Relaxed structures: La3BiO3

The amount of S in La3BiO3 was varied, by putting it in place of one O atom (site 3 of 3) in cells of 28 and 14 atoms. In each cell the atoms and the lattice relaxed.

La3BiO3 (C2/m), relaxed in HSE06:
{"group": "C2/m", "cell": {"a": 13.913, "b": 4.142, "c": 12.389, "beta": 118.67}, "sites": [["Bi", "4i", 0.1218, 0.5, 0.6821], ["La", "4i", 0.1209, 0, 0.443], ["La", "4i", 0.128, 0, 0.9023], ["La", "4i", 0.1524, 0.5, 0.2055], ["O", "4i", 0.0634, 0, 0.1988], ["O", "4i", 0.1602, 0.5, 0.0119], ["O", "4i", 0.1897, 0.5, 0.4102]]}

La3BiO3 (C2/m), relaxed in r2SCAN+D3(BJ)-ATM:
{"group": "C2/m", "cell": {"a": 13.892, "b": 4.16, "c": 12.359, "beta": 118.88}, "sites": [["Bi", "4i", 0.1234, 0.5, 0.6828], ["La", "4i", 0.1204, 0, 0.4428], ["La", "4i", 0.1287, 0, 0.9018], ["La", "4i", 0.15, 0.5, 0.204], ["O", "4i", 0.0631, 0, 0.2014], ["O", "4i", 0.1578, 0.5, 0.0103], ["O", "4i", 0.1892, 0.5, 0.4103]]}

S substituting for O (site 3 of 3) in La3BiO3 (C2/m), 8.33% S, relaxed in HSE06:
28
Lattice="-6.9568 -2.0926 0.0639 -0.0027 -8.3611 -0.0002 0.8866 -2.0899 11.09" pbc="T T T"
S -1.516 -2.1 0.112
O -4.843 -8.351 0.166
O -4.749 -4.193 0.179
La -2.518 -8.182 1.3
La -2.553 -4.363 1.313
La -6.311 -4.173 2.265
La -6.133 -8.377 2.387
O -0.438 -8.277 2.388
O -0.418 -4.262 2.415
Bi -3.699 -2.103 3.553
Bi -3.722 -6.267 3.692
O 0.131 -2.067 4.483
O 0.151 -6.294 4.559
La -0.966 -4.183 4.843
La -0.995 -8.358 4.903
La -5.027 -4.133 6.147
La -5.03 -8.414 6.204
O -6.142 -6.255 6.457
O -6.24 -10.47 6.601
Bi -2.43 -10.474 7.605
Bi -2.454 -6.244 7.616
La 0.118 -4.175 8.53
O -5.673 -8.399 8.723
La 0.013 -8.355 8.757
O -5.662 -4.141 8.806
La -3.71 -8.357 9.994
La -3.747 -4.183 10.03
O -1.346 -8.368 11.035

S substituting for O (site 3 of 3) in La3BiO3 (C2/m), 8.33% S, relaxed in PBEsol:
28
Lattice="-6.8838 -2.0837 0.06 -0.0029 -8.3245 0.0007 0.8827 -2.0817 10.9676" pbc="T T T"
S -1.513 -2.09 0.122
O -4.798 -8.315 0.15
O -4.709 -4.173 0.165
La -2.505 -8.15 1.288
La -2.531 -4.342 1.301
La -6.249 -4.156 2.226
La -6.087 -8.341 2.339
O -0.438 -8.253 2.373
O -0.415 -4.234 2.391
Bi -3.665 -2.092 3.516
Bi -3.692 -6.241 3.663
O 0.128 -2.06 4.441
O 0.143 -6.265 4.505
La -0.966 -4.163 4.798
La -0.994 -8.323 4.854
La -4.971 -8.381 6.131
La -4.973 -4.113 6.091
O -6.066 -6.233 6.377
O -6.17 -10.42 6.528
Bi -2.388 -10.429 7.513
Bi -2.413 -6.219 7.523
La 0.147 -4.157 8.454
O -5.605 -8.363 8.608
La 0.034 -8.32 8.689
O -5.585 -4.123 8.673
La -3.657 -8.321 9.88
La -3.682 -4.167 9.923
O -1.317 -8.332 10.904

S substituting for O (site 3 of 3) in La3BiO3 (C2/m), 8.33% S, relaxed in r2SCAN:
28
Lattice="-6.9631 -2.1024 0.0629 -0.0028 -8.3999 -0.0004 0.8891 -2.0992 11.1043" pbc="T T T"
S -1.513 -2.107 0.111
O -4.861 -8.39 0.16
O -4.76 -4.212 0.179
La -2.526 -8.223 1.302
La -2.554 -4.381 1.311
La -6.315 -4.191 2.265
La -6.153 -8.415 2.377
O -0.446 -8.32 2.399
O -0.424 -4.276 2.423
Bi -3.707 -2.112 3.55
Bi -3.733 -6.295 3.685
O 0.128 -2.076 4.495
O 0.146 -6.323 4.564
La -1.002 -8.397 4.915
La -0.974 -4.201 4.853
La -5.031 -8.455 6.206
La -5.03 -4.15 6.16
O -6.145 -6.287 6.459
O -6.242 -10.516 6.608
Bi -2.424 -10.52 7.623
Bi -2.448 -6.278 7.636
La 0.132 -4.195 8.544
O -5.67 -8.438 8.724
La 0.025 -8.395 8.786
O -5.654 -4.161 8.795
La -3.713 -8.396 10.009
La -3.743 -4.204 10.043
O -1.328 -8.408 11.048

S substituting for O (site 3 of 3) in La3BiO3 (C2/m), 8.33% S, relaxed in r2SCAN+D3(BJ)-ATM:
28
Lattice="-6.9375 -2.0973 0.0617 -0.003 -8.3791 0 0.8875 -2.0945 11.0639" pbc="T T T"
S -1.507 -2.103 0.11
O -4.856 -8.369 0.155
O -4.747 -4.201 0.177
La -2.518 -8.204 1.298
La -2.543 -4.37 1.308
La -6.288 -4.181 2.255
La -6.134 -8.396 2.361
O -0.444 -8.303 2.387
O -0.421 -4.264 2.412
Bi -3.694 -2.105 3.537
Bi -3.721 -6.282 3.673
O 0.141 -6.308 4.548
O 0.126 -2.071 4.482
La -0.978 -4.19 4.84
La -1.006 -8.377 4.904
La -5.005 -4.139 6.137
La -5.007 -8.436 6.18
O -6.117 -6.272 6.431
O -6.216 -10.49 6.585
Bi -2.412 -10.491 7.597
Bi -2.437 -6.264 7.605
La 0.133 -4.185 8.513
O -5.648 -8.416 8.692
La 0.031 -8.374 8.764
O -5.631 -4.153 8.76
La -3.699 -8.374 9.97
La -3.725 -4.195 10.008
O -1.309 -8.387 11.007

S substituting for O (site 3 of 3) in La3BiO3 (C2/m), 16.7% S, relaxed in HSE06:
14
Lattice="0 -4.1859 0 -7.0351 2.093 0.3405 -0.4675 -2.093 -11.5317" pbc="T T T"
S -2.038 -4.186 -11.335
La -3.376 -2.093 -9.875
O -1.305 -2.093 -8.679
La -7.235 -2.093 -8.592
Bi -4.605 -4.186 -7.613
O -0.656 -4.186 -6.714
La -1.795 -2.093 -6.282
La -5.822 -2.093 -4.884
O -6.956 0 -4.465
Bi -3.089 0 -3.647
La -0.496 -2.093 -2.595
O -6.346 -2.093 -2.363
La -4.318 -2.093 -1.212
O -4.481 0 -0.082

S substituting for O (site 3 of 3) in La3BiO3 (C2/m), 16.7% S, relaxed in PBEsol:
14
Lattice="0 -4.1667 0 -6.9157 2.0833 0.2166 -0.651 -2.0833 -11.2897" pbc="T T T"
S -2.232 -4.167 -11.142
La -3.437 -2.083 -9.691
La -7.143 -2.083 -8.684
O -1.308 -2.083 -8.627
Bi -4.58 -4.167 -7.458
O -0.688 -4.167 -6.661
La -1.798 -2.083 -6.236
La -5.767 -2.083 -4.902
O -6.909 0 -4.526
Bi -3.155 0 -3.555
La -0.606 -2.083 -2.557
O -6.337 -2.083 -2.401
La -4.418 -2.083 -1.128
O -4.589 0 0.055

S substituting for O (site 3 of 3) in La3BiO3 (C2/m), 16.7% S, relaxed in r2SCAN:
14
Lattice="0 -4.2032 0 -7.0265 2.1016 0.2913 -0.5464 -2.1016 -11.5071" pbc="T T T"
S -2.121 -4.203 -11.333
La -3.421 -2.102 -9.866
La -7.24 -2.102 -8.677
O -1.323 -2.102 -8.705
Bi -4.629 -4.203 -7.614
O -0.677 -4.203 -6.732
La -1.812 -2.102 -6.297
La -5.832 -2.102 -4.927
O -6.977 0 -4.521
Bi -3.129 0 -3.626
La -0.54 -2.102 -2.595
O -6.374 -2.102 -2.4
La -4.385 -2.102 -1.188
O -4.553 0 -0.03

S substituting for O (site 3 of 3) in La3BiO3 (C2/m), 16.7% S, relaxed in r2SCAN+D3(BJ)-ATM:
14
Lattice="0 -4.1993 0 -6.9541 2.0996 0.1704 -0.7314 -2.0996 -11.333" pbc="T T T"
S -2.317 -4.199 -11.214
O -5.443 -2.1 -11.177
La -3.485 -2.1 -9.746
La -7.182 -2.1 -8.831
O -1.325 -2.1 -8.712
Bi -4.618 -4.199 -7.523
O -0.7 -4.199 -6.717
La -1.809 -2.1 -6.304
La -5.81 -2.1 -4.977
O -6.973 0 -4.609
Bi -3.235 0 -3.538
La -0.678 -2.1 -2.597
O -6.415 -2.1 -2.423
La -4.54 -2.1 -1.102
